Relaxed crystal structures

Na5SbO5 (C2), relaxed in r2SCAN:
{"group": "C2", "cell": {"a": 10.652, "b": 4.496, "c": 6.369, "beta": 108.88}, "sites": [["Na", "2a", 0, 0, 0], ["Na", "4c", 0.302, 0.0112, 0.177], ["Na", "4c", 0.3228, 0.0091, 0.6442], ["Sb", "2b", 0, 0.0371, 0.5], ["O", "2b", 0, 0.4852, 0.5], ["O", "4c", 0.1329, 0.0047, 0.3457], ["O", "4c", 0.1447, 0.0073, 0.7938]]}

Li5SbO5 (C2/c), relaxed in r2SCAN:
{"group": "C2/c", "cell": {"a": 11.587, "b": 8.002, "c": 9.689, "beta": 108.8}, "sites": [["Li", "4e", 0, 0.1195, 0.25], ["Li", "4e", 0, 0.6303, 0.25], ["Li", "8f", 0.0751, 0.1243, 0.5322], ["Li", "8f", 0.0796, 0.3741, 0.0401], ["Li", "8f", 0.1788, 0.3742, 0.437], ["Li", "8f", 0.181, 0.1243, 0.9422], ["Sb", "8f", 0.2491, 0.3749, 0.7489], ["O", "8f", 0.0907, 0.3672, 0.5916], ["O", "8f", 0.0922, 0.117, 0.0952], ["O", "8f", 0.1624, 0.3712, 0.8936], ["O", "8f", 0.1642, 0.1215, 0.3955], ["O", "8f", 0.2369, 0.375, 0.2434]]}

K5BiO5 (C2), relaxed in r2SCAN:
{"group": "C2", "cell": {"a": 11.813, "b": 5.454, "c": 7.198, "beta": 110.29}, "sites": [["K", "2a", 0, 0, 0], ["K", "4c", 0.1676, 0.5079, 0.3404], ["K", "4c", 0.195, 0.5141, 0.8088], ["Bi", "2b", 0, 0.0523, 0.5], ["O", "2b", 0, 0.4271, 0.5], ["O", "4c", 0.1301, 0.9933, 0.3653], ["O", "4c", 0.1391, 1.0018, 0.7824]]}

Na5TaO5 (C2/c), relaxed in r2SCAN:
{"group": "C2/c", "cell": {"a": 6.264, "b": 10.199, "c": 9.984, "beta": 106.72}, "sites": [["Na", "4e", 0, 0.1699, 0.25], ["Na", "8f", 0.166, 0.3413, 0.0786], ["Na", "8f", 0.1705, 0.1147, 0.5492], ["Ta", "4e", 0, 0.5922, 0.25], ["O", "4e", 0, 0.4067, 0.25], ["O", "8f", 0.1318, 0.3286, 0.6182], ["O", "8f", 0.2033, 0.1068, 0.1047]]}

Na5NbO5 (C2/c), relaxed in r2SCAN:
{"group": "C2/c", "cell": {"a": 6.268, "b": 10.183, "c": 9.991, "beta": 106.73}, "sites": [["Na", "4e", 0, 0.1689, 0.25], ["Na", "8f", 0.1656, 0.3416, 0.0783], ["Na", "8f", 0.1707, 0.1147, 0.5498], ["Nb", "4e", 0, 0.5918, 0.25], ["O", "4e", 0, 0.406, 0.25], ["O", "8f", 0.132, 0.3295, 0.6182], ["O", "8f", 0.2027, 0.1072, 0.1044]]}

Tl5SbO5 (Cmc21), relaxed in r2SCAN:
{"group": "Cmc2_1", "cell": {"a": 10.877, "b": 11.979, "c": 13.761}, "sites": [["Tl", "4a", 0, 0.0231, 0], ["Tl", "4a", 0, 0.2397, 0.8401], ["Tl", "8b", 0.1631, 0.0258, 0.2449], ["Tl", "8b", 0.1623, 0.2621, 0.6062], ["Tl", "8b", 0.1604, 0.4619, 0.9872], ["Tl", "8b", 0.164, 0.3014, 0.3512], ["Sb", "4a", 0, 0.2579, 0.1352], ["Sb", "4a", 0, 0.4919, 0.7193], ["O", "4a", 0, 0.1978, 0.2711], ["O", "4a", 0, 0.3227, 0.0025], ["O", "4a", 0, 0.4368, 0.5835], ["O", "4a", 0, 0.4471, 0.3535], ["O", "8b", 0.1207, 0.3804, 0.18], ["O", "8b", 0.133, 0.3844, 0.752], ["O", "8b", 0.1313, 0.1496, 0.1016]]}
